Relaxed surfaces of Zn5I2O12 (Pn-3)

Miller indices refer to the conventional cell with roughly a = 7.5 Å. A slab's termination, or an adsorbate's site, needn't be the most stable one. Unless it was free, the lattice is the bulk crystal's, which may come from another functional.

A (100) slab (8 I, 48 O and 20 Zn atoms), relaxed in r2SCAN:
76
Lattice="7.5147 0 0 0 7.5147 0 0 0 29.3093" pbc="T T F"
O 3.964 1.856 7.023
I 4.189 7.495 7.106
O 4.838 5.542 7.268
Zn 4.507 3.656 7.572
O 5.895 0.253 7.756
O 6.446 3.207 8.011
Zn 6.266 5.842 8.643
O 3.291 7.226 8.699
O 7.277 4.175 8.77
O 3.111 3.967 9.023
Zn 5.866 1.718 9.099
Zn 2.16 5.65 9.239
O 0.587 6.753 9.263
O 4.206 1.81 10.297
O 7.283 1.599 10.412
O 5.808 6.93 10.399
O 5.396 4.118 10.48
I 3.692 3.568 10.807
Zn 7.414 3.712 10.819
Zn 3.897 7.376 10.915
I 0.035 7.347 10.984
O 1.913 3.11 11.231
O 3.145 5.414 11.15
O 1.834 0.188 11.483
O 0.309 5.583 11.579
O 4.052 3.098 12.623
O 7.051 0.397 12.711
Zn 1.968 1.79 12.742
Zn 1.909 5.67 12.76
O 4.269 0.288 12.868
O 7.002 3.234 12.904
Zn 5.594 1.812 12.952
O 3.341 5.645 14.14
O 2.017 0.387 14.215
O 1.774 3.187 14.173
O 0.564 5.455 14.323
Zn 3.755 3.683 14.636
I 0.026 3.659 14.654
I 3.783 7.417 14.655
Zn 7.513 7.441 14.673
O 4.321 1.698 14.986
O 5.775 4.145 15.094
O 5.531 6.945 15.137
O 7.098 1.887 15.169
O 0.512 4.045 16.441
Zn 1.836 5.569 16.357
O 3.245 6.991 16.405
Zn 5.667 1.913 16.549
O 3.294 4.154 16.598
Zn 5.726 5.547 16.568
O 0.295 6.855 16.686
O 4.066 1.826 17.731
O 5.591 3.946 17.826
O 5.67 6.867 18.078
O 6.902 1.657 18.159
I 3.792 3.589 18.325
Zn 0.139 3.618 18.394
I 7.449 7.325 18.502
Zn 3.657 7.469 18.49
O 1.638 0.36 18.83
O 2.051 3.173 18.911
O 3.526 5.356 18.897
O 0.448 5.567 19.012
O 4.344 2.996 20.047
Zn 5.918 1.893 20.071
Zn 2.109 5.476 20.211
O 6.868 0.21 20.287
O 3.52 0.418 20.54
O 7.049 3.468 20.61
Zn 2.509 2.085 20.666
O 2.689 6.964 21.298
O 2.138 4.01 21.553
Zn 0.749 7.413 21.738
O 1.081 1.784 22.041
I 0.432 3.737 22.204
O 0.207 5.613 22.287

A (100) slab (8 I, 48 O and 20 Zn atoms), relaxed in r2SCAN with the first 29 atoms held:
76
Lattice="7.5147 0 0 0 7.5147 0 0 0 27.9958" pbc="T T F"
O 3.298 4.21 11.108
O 0.46 7.062 11.108
O 7.062 1.773 12.422
O 4.21 1.984 12.422
O 5.53 4.217 12.429
O 5.742 7.055 12.429
I 0 0 12.882
Zn 3.757 0 12.882
Zn 0 3.757 12.882
I 3.757 3.757 12.882
O 1.773 0.46 13.334
O 1.984 3.298 13.334
O 3.305 5.53 13.341
O 0.453 5.742 13.341
O 7.055 0.453 14.655
O 4.217 3.305 14.655
Zn 1.879 1.879 14.76
Zn 5.636 1.879 14.76
Zn 1.879 5.636 14.76
O 4.217 0.453 14.866
O 7.055 3.305 14.866
O 1.984 0.46 16.186
O 1.773 3.298 16.186
O 0.453 5.53 16.179
O 3.305 5.742 16.179
Zn 0 0 16.639
I 3.757 0 16.639
I 0 3.757 16.639
Zn 3.757 3.757 16.639
O 0.233 1.049 6.846
Zn 5.212 2.179 7.044
O 3.472 2.885 7.102
Zn 1.811 1.975 7.242
O 6.631 3.434 7.237
O 4.91 0.302 7.472
Zn 1.808 5.83 7.91
Zn 6.918 0.117 8.256
O 2.267 0.293 8.335
O 0 5.678 8.291
O 1.513 3.617 8.468
O 3.595 5.673 8.474
Zn 3.661 3.635 8.998
I 7.223 3.829 8.954
I 3.95 7.477 9.083
O 7.042 2.075 9.523
O 4.149 1.739 9.639
O 5.527 4.261 9.559
O 5.677 7.159 9.77
O 0.263 4.43 10.724
O 3.304 7.004 10.79
Zn 5.676 1.762 10.967
Zn 5.938 5.615 11.027
Zn 1.866 5.644 11.09
O 5.755 4.245 17.083
O 5.505 6.998 17.085
O 4.215 1.764 17.173
O 7.053 2.006 17.204
Zn 1.915 5.602 18.222
O 0.545 4.207 18.389
O 3.25 7.046 18.393
O 3.371 4.262 18.641
Zn 5.518 5.608 18.576
O 0.488 7.024 18.568
Zn 5.592 2.05 18.72
O 5.64 4.034 19.843
O 5.706 7.142 19.892
O 4.083 1.951 20.089
O 7.054 1.754 20.174
Zn 3.545 0.063 20.316
Zn 0.075 3.809 20.322
I 0.038 7.448 20.297
I 3.643 3.851 20.453
O 1.676 0.443 20.922
O 1.903 3.436 20.883
O 3.506 5.661 20.911
O 0.177 5.78 21.03

A (100) slab (8 I, 48 O and 20 Zn atoms), relaxed in r2SCAN with the first 29 atoms held:
76
Lattice="7.5147 0 0 0 7.5147 0 0 0 27.9958" pbc="T T F"
O 3.298 4.21 11.108
O 0.46 7.062 11.108
O 7.062 1.773 12.422
O 4.21 1.984 12.422
O 5.53 4.217 12.429
O 5.742 7.055 12.429
I 0 0 12.882
Zn 3.757 0 12.882
Zn 0 3.757 12.882
I 3.757 3.757 12.882
O 1.773 0.46 13.334
O 1.984 3.298 13.334
O 3.305 5.53 13.341
O 0.453 5.742 13.341
O 7.055 0.453 14.655
O 4.217 3.305 14.655
Zn 1.879 1.879 14.76
Zn 5.636 1.879 14.76
Zn 1.879 5.636 14.76
O 4.217 0.453 14.866
O 7.055 3.305 14.866
O 1.984 0.46 16.186
O 1.773 3.298 16.186
O 0.453 5.53 16.179
O 3.305 5.742 16.179
Zn 0 0 16.639
I 3.757 0 16.639
I 0 3.757 16.639
Zn 3.757 3.757 16.639
O 0.29 0.993 6.847
Zn 5.198 2.197 7.058
O 3.467 2.905 7.107
Zn 1.828 1.968 7.247
O 6.625 3.435 7.233
O 4.912 0.317 7.479
Zn 1.797 5.866 7.901
Zn 6.919 0.143 8.272
O 7.511 5.676 8.296
O 2.27 0.305 8.35
O 1.512 3.61 8.471
O 3.584 5.684 8.473
I 7.224 3.832 8.944
Zn 3.652 3.649 9.009
I 3.955 7.482 9.093
O 7.038 2.07 9.513
O 4.153 1.744 9.645
O 5.527 4.257 9.561
O 5.678 7.152 9.771
O 0.262 4.424 10.722
O 3.303 7.006 10.795
Zn 5.677 1.784 10.972
Zn 5.946 5.612 11.029
Zn 1.863 5.642 11.093
O 5.755 4.246 17.082
O 5.506 6.997 17.083
O 4.215 1.764 17.172
O 7.052 2.005 17.201
Zn 1.915 5.602 18.229
O 0.544 4.206 18.388
O 3.252 7.044 18.394
O 3.371 4.261 18.64
Zn 5.515 5.609 18.576
O 0.492 7.026 18.568
Zn 5.593 2.046 18.722
O 5.638 4.037 19.842
O 5.707 7.148 19.887
O 4.084 1.952 20.092
O 7.058 1.757 20.172
Zn 3.544 0.065 20.317
Zn 0.074 3.809 20.324
I 0.039 7.449 20.297
I 3.644 3.851 20.453
O 1.677 0.44 20.926
O 1.903 3.438 20.881
O 3.512 5.661 20.91
O 0.173 5.78 21.028

A (111) slab (12 I, 72 O and 30 Zn atoms), relaxed in r2SCAN with the first 42 atoms held:
114
Lattice="10.6273 0 0 5.3137 9.2035 0 0 0 27.2958" pbc="T T F"
Zn 5.314 3.068 11.479
Zn 10.627 3.068 11.479
Zn 7.97 7.67 11.479
Zn 13.284 7.67 11.479
O 7.975 0.459 12.097
O 1.723 2.067 12.097
O 6.242 6.678 12.097
Zn 5.314 0 12.563
O 4.236 1.701 12.628
O 7.037 2.818 12.628
Zn 2.657 4.602 12.563
Zn 7.97 4.602 12.563
O 4.669 4.685 12.628
O 11.272 4.691 12.62
O 9.053 6.299 12.62
O 11.556 7.417 12.62
O 9.549 2.44 13.151
O 14.367 7.05 13.151
O 7.966 8.917 13.151
I 2.657 1.534 13.648
I 7.97 1.534 13.648
I 5.314 6.136 13.648
I 10.627 6.136 13.648
O 6.392 0.628 14.145
O 2.662 3.354 14.145
O 6.888 5.221 14.145
O 8.904 0.25 14.668
O 1.078 1.367 14.668
Zn 10.627 3.068 14.733
O 9.699 4.855 14.676
O 12.201 5.972 14.676
O 5.959 7.586 14.668
O 9.982 7.581 14.676
Zn 7.97 7.67 14.733
Zn 13.284 7.67 14.733
O 3.591 1.001 15.198
O 7.966 2.609 15.198
O 4.385 5.594 15.198
Zn 0 0 15.817
Zn 5.314 0 15.817
Zn 2.657 4.602 15.817
Zn 7.97 4.602 15.817
O 6.011 0.603 7.686
Zn 2.627 1.829 7.685
O 2.738 3.663 7.678
Zn 7.783 1.135 7.801
O 11.372 1.396 7.84
O 7.228 5.383 7.815
O 14.467 9.033 7.833
O 6.236 7.95 7.987
Zn 8.029 7.25 8.236
O 9.885 7.74 8.312
O 12.3 5.895 8.445
Zn 10.547 3.027 8.528
O 9.637 4.64 8.456
Zn 13.58 7.36 8.5
O 7.766 2.774 8.714
O 4.217 5.615 8.787
O 3.697 0.939 8.894
I 5.399 9.184 9.041
I 2.704 4.634 9.279
I 7.981 4.582 9.261
I 10.591 9.14 9.264
O 12.255 8.353 9.743
O 9.866 1.462 9.906
O 11.863 3.536 9.89
O 8.094 6.315 10.019
O 15.082 7.928 10.093
O 1.502 0.012 10.237
O 3.703 3.362 10.287
O 6.401 4.398 10.312
O 5.915 1.404 10.357
Zn 5.337 6.073 10.352
Zn 2.793 1.577 10.537
Zn 7.888 1.79 10.576
O 8.805 3.776 10.873
O 13.336 5.684 10.911
O 9.669 8.666 10.879
O 11.675 3.509 16.4
O 12.408 8.387 16.434
O 7.637 6.513 16.462
Zn 5.531 6.276 16.713
Zn 7.956 1.395 16.842
Zn 2.585 1.601 16.941
O 9.992 1.614 16.854
O 14.89 7.797 16.939
O 5.966 1.725 17.022
O 7.201 8.938 16.962
O 3.678 3.304 17.17
O 6.153 4.437 17.208
O 9.238 4.102 17.271
O 9.698 7.955 17.323
O 13.029 6.021 17.502
I 10.635 2.995 17.964
I 7.97 7.59 18.056
I 13.328 7.823 18.063
I 5.328 3.054 18.19
Zn 10.657 6.239 18.278
O 8.167 0.367 18.503
O 1.52 2.131 18.55
O 6.293 7.05 18.629
Zn 2.599 4.307 18.728
O 11.338 4.551 18.868
O 8.761 6.095 18.95
Zn 8.224 4.197 19.021
O 11.659 7.741 19.037
Zn 10.333 9.15 19.05
O 4.434 1.74 19.125
O 6.745 3.064 19.349
O 9.553 2.715 19.394
O 4.417 4.358 19.385
O 8.389 8.654 19.458
Zn 4.997 6.131 19.581
O 14.133 7.238 19.62

A (211) slab (16 I, 96 O and 40 Zn atoms), relaxed in r2SCAN with the first 58 atoms held:
152
Lattice="10.6273 0 0 0 13.0158 0 0 0 26.6346" pbc="T T F"
O 2.652 9.296 11.208
O 4.385 4.957 11.292
O 4.236 11.343 11.378
O 6.888 6.011 11.664
O 7.037 12.397 11.75
O 9.699 5.48 12.031
O 9.549 11.866 12.117
O 0.645 7.536 12.195
O 4.669 7.528 12.2
Zn 2.657 1.085 12.284
Zn 7.97 1.085 12.284
Zn 2.657 4.339 12.284
Zn 7.97 4.339 12.284
Zn 2.657 7.593 12.284
Zn 7.97 7.593 12.284
I 2.657 10.846 12.284
I 7.97 10.846 12.284
O 0.645 1.15 12.367
O 4.669 1.142 12.373
O 6.242 3.197 12.536
O 6.392 9.827 12.45
O 8.904 9.296 12.817
O 9.053 2.666 12.903
O 1.078 10.35 13.19
O 0.929 3.72 13.276
O 2.662 12.397 13.359
O 2.662 6.011 13.531
O 3.591 9.827 13.568
O 3.74 3.197 13.654
I 0 2.169 13.818
I 5.314 2.169 13.818
Zn 0 5.423 13.818
Zn 0 8.677 13.818
Zn 5.314 8.677 13.818
Zn 0 11.931 13.818
O 6.888 1.142 13.981
O 7.037 7.528 14.068
O 7.966 11.343 14.104
O 7.966 4.957 14.276
O 9.699 0.619 14.359
O 9.549 7.005 14.446
O 1.574 1.672 14.732
O 1.723 8.058 14.818
O 4.385 1.142 15.099
O 4.236 7.528 15.185
O 5.959 3.197 15.262
O 9.982 3.189 15.268
Zn 2.657 0 15.351
Zn 7.97 0 15.351
Zn 2.657 3.254 15.351
Zn 7.97 3.254 15.351
I 2.657 6.508 15.351
I 7.97 6.508 15.351
Zn 2.657 9.762 15.351
O 5.959 9.827 15.435
Zn 7.97 9.762 15.351
O 9.982 9.819 15.441
O 1.078 5.488 15.518
O 0.259 8.804 6.707
O 4.105 5.225 7.235
I 0.264 10.533 7.393
O 3.447 11.883 7.639
O 2.16 1.533 7.654
I 4.995 10.867 7.68
O 6.907 2.895 7.792
Zn 5.417 4.072 7.797
O 6.803 9.998 7.78
Zn 0.226 1.103 7.934
O 8.279 6.909 7.894
Zn 9.988 7.66 7.97
O 9.462 2.407 8.116
O 7.787 0.309 8.192
O 9.354 10.208 8.282
Zn 7.226 8.316 8.471
O 1.592 10.129 8.585
O 0.321 12.354 8.612
O 4.325 9.494 8.723
O 1.809 3.893 8.849
Zn 3.003 5.405 8.753
Zn 7.84 11.467 8.879
O 4.293 2.881 8.964
I 7.851 1.934 9.078
Zn 8.031 5.449 9.149
O 5.69 11.713 9.213
Zn 2.294 12.053 9.163
I 2.594 2.24 9.296
O 6.028 5.531 9.275
O 0.846 7.497 9.33
O 10.038 5.354 9.387
Zn 2.564 8.608 9.352
Zn 10.466 3.505 9.509
O 3.714 6.95 9.757
O 0.828 1.797 9.88
O 3.277 0.608 9.968
O 8.166 3.597 10.059
O 6.351 1.627 10.205
O 6.185 8.067 10.155
O 8.891 1.115 10.464
O 7.926 10.336 10.5
O 9.117 7.512 10.576
Zn 5.473 9.899 10.632
I 5.304 6.491 10.747
Zn 10.534 12.973 10.687
I 0.026 6.507 10.767
Zn 5.276 12.996 10.754
Zn 5.104 3.098 10.852
O 1.584 5.532 10.955
O 1.625 11.784 11.028
O 2.923 2.773 11.12
O 1.121 11.684 15.554
O 3.629 4.987 15.714
O 3.754 11.082 16.207
O 6.458 5.996 16.312
O 8.005 8.089 16.394
O 6.235 12.236 16.618
O 8 1.537 16.696
O 9.257 12.034 16.677
Zn 5.131 4.118 16.812
O 8.928 5.658 16.762
Zn 5.036 0.744 16.889
I 0.077 10.848 16.915
Zn 5.005 7.074 17.041
O 1.394 9.491 17.046
I 5.357 10.607 17.068
O 3.312 3.094 17.233
O 2.701 6.922 17.196
O 3.084 0.563 17.279
Zn 0.111 5.322 17.264
O 7.072 3.676 17.514
O 4.661 8.892 17.716
Zn 2.782 8.689 17.929
O 6.977 10.179 17.965
O 0.822 2.184 18.121
Zn 8.33 8.635 18.183
O 0.914 11.806 18.235
Zn 8.1 11.77 18.242
O 4.915 5.508 18.292
O 9.629 10.048 18.251
O 5.663 1.692 18.44
I 7.467 2 18.423
Zn 6.982 5.361 18.387
I 2.502 1.981 18.586
O 4.621 11.348 18.607
Zn 2.803 12.036 18.553
Zn 3.059 4.987 18.687
O 1.234 5.347 18.683
O 7.918 0.373 19.156
O 8.16 2.947 19.743
O 2.66 0.604 19.774
O 3.032 3.246 19.767
O 7.746 6.346 19.816
O 8.099 7.625 19.781

A (211) slab (16 I, 96 O and 40 Zn atoms), relaxed in r2SCAN with the first 58 atoms held:
152
Lattice="10.6273 0 0 0 13.0158 0 0 0 26.6346" pbc="T T F"
O 2.652 9.296 11.208
O 4.385 4.957 11.292
O 4.236 11.343 11.378
O 6.888 6.011 11.664
O 7.037 12.397 11.75
O 9.699 5.48 12.031
O 9.549 11.866 12.117
O 0.645 7.536 12.195
O 4.669 7.528 12.2
Zn 2.657 1.085 12.284
Zn 7.97 1.085 12.284
Zn 2.657 4.339 12.284
Zn 7.97 4.339 12.284
Zn 2.657 7.593 12.284
Zn 7.97 7.593 12.284
I 2.657 10.846 12.284
I 7.97 10.846 12.284
O 0.645 1.15 12.367
O 4.669 1.142 12.373
O 6.242 3.197 12.536
O 6.392 9.827 12.45
O 8.904 9.296 12.817
O 9.053 2.666 12.903
O 1.078 10.35 13.19
O 0.929 3.72 13.276
O 2.662 12.397 13.359
O 2.662 6.011 13.531
O 3.591 9.827 13.568
O 3.74 3.197 13.654
I 0 2.169 13.818
I 5.314 2.169 13.818
Zn 0 5.423 13.818
Zn 0 8.677 13.818
Zn 5.314 8.677 13.818
Zn 0 11.931 13.818
O 6.888 1.142 13.981
O 7.037 7.528 14.068
O 7.966 11.343 14.104
O 7.966 4.957 14.276
O 9.699 0.619 14.359
O 9.549 7.005 14.446
O 1.574 1.672 14.732
O 1.723 8.058 14.818
O 4.385 1.142 15.099
O 4.236 7.528 15.185
O 5.959 3.197 15.262
O 9.982 3.189 15.268
Zn 2.657 0 15.351
Zn 7.97 0 15.351
Zn 2.657 3.254 15.351
Zn 7.97 3.254 15.351
I 2.657 6.508 15.351
I 7.97 6.508 15.351
Zn 2.657 9.762 15.351
O 5.959 9.827 15.435
Zn 7.97 9.762 15.351
O 9.982 9.819 15.441
O 1.078 5.488 15.518
O 0.253 8.802 6.699
O 3.971 5.219 7.35
I 0.253 10.533 7.385
O 3.443 11.883 7.645
O 2.138 1.51 7.659
I 4.993 10.87 7.68
O 6.876 2.943 7.824
O 6.798 9.999 7.779
Zn 0.199 1.096 7.93
Zn 5.343 4.103 7.855
O 8.28 6.907 7.89
Zn 9.992 7.647 7.952
O 9.437 2.401 8.104
O 7.743 0.32 8.179
O 9.339 10.208 8.266
Zn 7.236 8.321 8.474
O 1.579 10.128 8.58
O 0.304 12.344 8.601
O 4.323 9.493 8.716
O 1.758 3.859 8.857
Zn 2.871 5.437 8.885
Zn 7.834 11.474 8.878
O 4.271 2.844 8.967
I 7.827 1.938 9.073
Zn 8.026 5.436 9.13
O 5.687 11.709 9.219
Zn 2.28 12.046 9.162
I 2.566 2.221 9.299
O 6.027 5.534 9.278
O 0.854 7.485 9.317
Zn 2.565 8.623 9.348
O 10.038 5.352 9.391
Zn 10.421 3.482 9.534
O 3.715 6.977 9.784
O 0.8 1.768 9.884
O 3.254 0.598 9.983
O 8.187 3.592 10.066
O 6.338 1.634 10.211
O 6.191 8.069 10.158
O 8.869 1.102 10.45
O 7.929 10.34 10.498
O 9.121 7.524 10.574
Zn 5.474 9.899 10.632
I 5.306 6.496 10.749
Zn 10.528 12.973 10.691
I 0.02 6.512 10.763
Zn 5.275 12.992 10.759
Zn 5.082 3.089 10.86
O 1.601 5.544 10.931
O 1.617 11.774 11.027
O 2.903 2.773 11.12
O 1.121 11.684 15.553
O 3.629 4.988 15.712
O 3.755 11.082 16.206
O 6.458 5.995 16.31
O 8.005 8.089 16.394
O 6.234 12.236 16.618
O 8.001 1.535 16.695
O 9.257 12.034 16.675
Zn 5.133 4.116 16.815
O 8.929 5.657 16.761
Zn 5.035 0.744 16.89
I 0.077 10.849 16.914
Zn 5.007 7.072 17.044
O 1.396 9.493 17.045
I 5.357 10.606 17.068
O 3.314 3.093 17.23
O 2.698 6.922 17.195
O 3.084 0.562 17.278
Zn 0.111 5.321 17.266
O 7.077 3.677 17.512
O 4.66 8.891 17.714
Zn 2.782 8.688 17.929
O 6.977 10.178 17.964
O 0.822 2.184 18.115
Zn 8.332 8.632 18.185
O 9.629 10.049 18.249
O 0.913 11.808 18.233
Zn 8.099 11.768 18.241
O 4.917 5.506 18.289
O 5.663 1.696 18.438
I 7.469 2 18.421
Zn 6.99 5.363 18.386
I 2.501 1.982 18.584
O 4.62 11.347 18.607
Zn 2.803 12.037 18.552
Zn 3.061 4.991 18.685
O 1.233 5.342 18.685
O 7.916 0.372 19.153
O 8.161 2.945 19.742
O 2.658 0.605 19.773
O 3.033 3.246 19.765
O 7.74 6.347 19.821
O 8.124 7.619 19.781

A (221) slab (20 I, 120 O and 50 Zn atoms), relaxed in r2SCAN with the first 89 atoms held:
190
Lattice="10.6273 0 0 5.3137 15.941 0 0 0 28.8285" pbc="T T F"
O 8.904 10.555 11.363
O 9.549 2.54 11.51
O 14.218 11.422 11.669
O 4.236 3.393 11.812
Zn 10.627 0.886 11.911
O 4.669 8.755 11.88
O 11.272 8.758 11.871
Zn 7.97 8.856 11.911
Zn 13.284 8.856 11.911
O 12.201 6.34 12.011
O 11.556 14.269 12.15
O 6.888 7.207 12.318
I 2.657 2.657 12.537
I 7.97 2.657 12.537
O 7.975 4.544 12.52
Zn 5.314 10.627 12.537
Zn 10.627 10.627 12.537
O 6.242 15.123 12.452
O 7.966 0.77 12.554
O 4.385 6.132 12.622
O 14.367 14.048 12.756
O 9.699 6.985 12.924
O 9.053 14.914 13.062
Zn 5.314 4.428 13.163
Zn 7.97 12.399 13.163
Zn 13.284 12.399 13.163
O 5.959 12.5 13.194
O 9.982 12.496 13.203
O 1.078 1.92 13.261
O 7.037 9.833 13.405
O 6.392 2.774 13.563
O 2.652 4.114 13.736
O 12.35 10.7 13.711
Zn 2.657 6.199 13.789
Zn 7.97 6.199 13.789
O 13.289 8.285 13.842
I 5.314 14.17 13.789
I 10.627 14.17 13.789
O 3.591 1.699 13.867
O 9.549 9.624 14.015
O 8.904 2.566 14.174
O 4.236 10.478 14.317
Zn 2.657 0 14.415
Zn 7.97 0 14.415
Zn 10.627 7.97 14.415
O 11.272 15.843 14.376
O 15.296 15.84 14.385
O 12.201 13.425 14.516
O 6.242 5.413 14.655
O 6.888 14.292 14.823
Zn 5.314 1.771 15.042
Zn 10.627 1.771 15.042
O 11.556 6.267 14.956
I 7.97 9.742 15.042
I 13.284 9.742 15.042
O 7.975 11.628 15.024
O 7.966 7.855 15.059
O 15.012 13.217 15.127
O 9.053 5.192 15.261
O 9.699 14.07 15.429
O 3.74 6.058 15.567
Zn 2.657 3.542 15.668
Zn 7.97 3.542 15.668
O 4.669 3.64 15.708
O 11.272 3.644 15.698
Zn 5.314 11.513 15.668
O 11.705 9.005 15.766
O 1.723 0.977 15.909
O 6.392 9.859 16.068
O 7.037 1.844 16.216
O 13.279 11.198 16.241
I 5.314 5.314 16.294
I 10.627 5.314 16.294
Zn 7.97 13.284 16.294
Zn 13.284 13.284 16.294
O 13.289 15.37 16.347
O 3.591 8.784 16.372
O 4.236 0.768 16.52
O 8.904 9.65 16.679
O 9.549 1.622 16.822
O 5.959 6.987 16.88
O 9.982 6.984 16.89
Zn 2.657 7.085 16.92
Zn 7.97 7.085 16.92
Zn 10.627 15.055 16.92
O 6.888 4.569 17.021
O 6.242 12.498 17.16
O 12.201 5.436 17.328
O 11.556 13.352 17.461
O 9.212 15.364 7.38
O 1.088 0.945 7.461
O 6.38 0.901 7.593
O 15.092 14.995 7.811
O 11.565 14.19 8.045
O 12.764 11.8 8.19
Zn 10.997 12.288 8.176
Zn 13.577 13.923 8.217
O 9.195 1.714 8.257
Zn 7.939 14.282 8.386
I 10.597 15.757 8.548
I 10.485 0.486 8.742
Zn 2.446 1.341 8.946
O 7.629 10.147 8.859
O 7.037 12.725 8.894
O 4.328 1.437 9.124
O 4.406 11.219 9.084
Zn 7.594 1.542 9.184
O 9.557 12.084 9.247
Zn 5.633 9.803 9.41
O 6.804 15.473 9.517
O 11.608 6.929 9.677
O 0.712 1.921 9.802
O 6.221 8.065 9.934
O 9.574 14.769 9.854
O 6.477 0.141 10.047
O 13.105 9.648 10.045
I 13.44 11.43 9.982
I 7.908 11.523 9.994
O 13.625 13.363 10.05
O 3.835 6.875 10.099
O 9.573 0.031 10.36
Zn 10.683 3.665 10.454
Zn 2.486 5.642 10.479
O 6.078 5.487 10.606
O 9.023 7.728 10.551
O 9.844 5.34 10.736
Zn 5.14 2.018 10.779
Zn 7.949 5.837 10.814
O 6.999 2.64 10.878
O 6.399 10.994 10.941
O 11.746 11.745 10.941
Zn 10.385 13.189 10.854
O 1.858 3.775 11.209
I 5.296 7.082 11.2
I 10.633 7.081 11.214
Zn 7.869 15.025 11.214
Zn 13.279 14.992 11.196
O 8.227 13.012 11.267
O 2.883 1.205 11.407
O 7.859 14.912 17.436
Zn 5.345 8.827 17.515
Zn 10.582 8.805 17.539
I 2.665 0.847 17.561
I 7.92 0.972 17.588
O 2.493 2.818 17.656
Zn 10.873 2.646 17.821
O 9.888 4.317 17.757
O 4.523 5.09 18.013
Zn 13.256 10.113 18.007
O 9.072 12.194 17.99
Zn 7.976 10.274 18.198
O 14.722 13.468 18.213
O 6.423 0.094 18.306
O 11.315 10.742 18.256
O 4.591 10.768 18.315
O 0.963 0.934 18.448
O 12.354 8.135 18.365
Zn 5.256 15.244 18.533
Zn 8.04 4.366 18.616
Zn 2.733 4.549 18.64
O 7.887 2.425 18.748
O 6.986 8.559 18.653
O 8.135 6.276 18.756
O 4.126 7.925 18.889
I 5.487 12.332 18.882
I 10.665 12.355 18.91
O 14.148 15.928 18.947
Zn 12.888 14.38 19.014
O 3.454 0.585 19.177
O 9.343 8.943 19.266
Zn 8.276 14.457 19.34
Zn 5.063 6.304 19.507
O 6.971 11.363 19.49
O 6.374 13.947 19.482
O 10.07 13.944 19.668
O 12.329 12.715 19.875
O 2.946 5.897 19.999
I 7.896 7.63 20.138
O 12.956 9.818 20.118
I 2.68 7.804 20.172
Zn 10.901 9.421 20.329
O 10.073 11.346 20.496
Zn 13.704 11.442 20.528
O 4.71 12.289 20.576
O 6.42 6.677 20.701
Zn 8.302 10.663 20.781
O 11.654 7.73 20.939
O 9.111 6.908 21.186
O 7.508 9.083 21.284
O 3.747 7.931 21.561
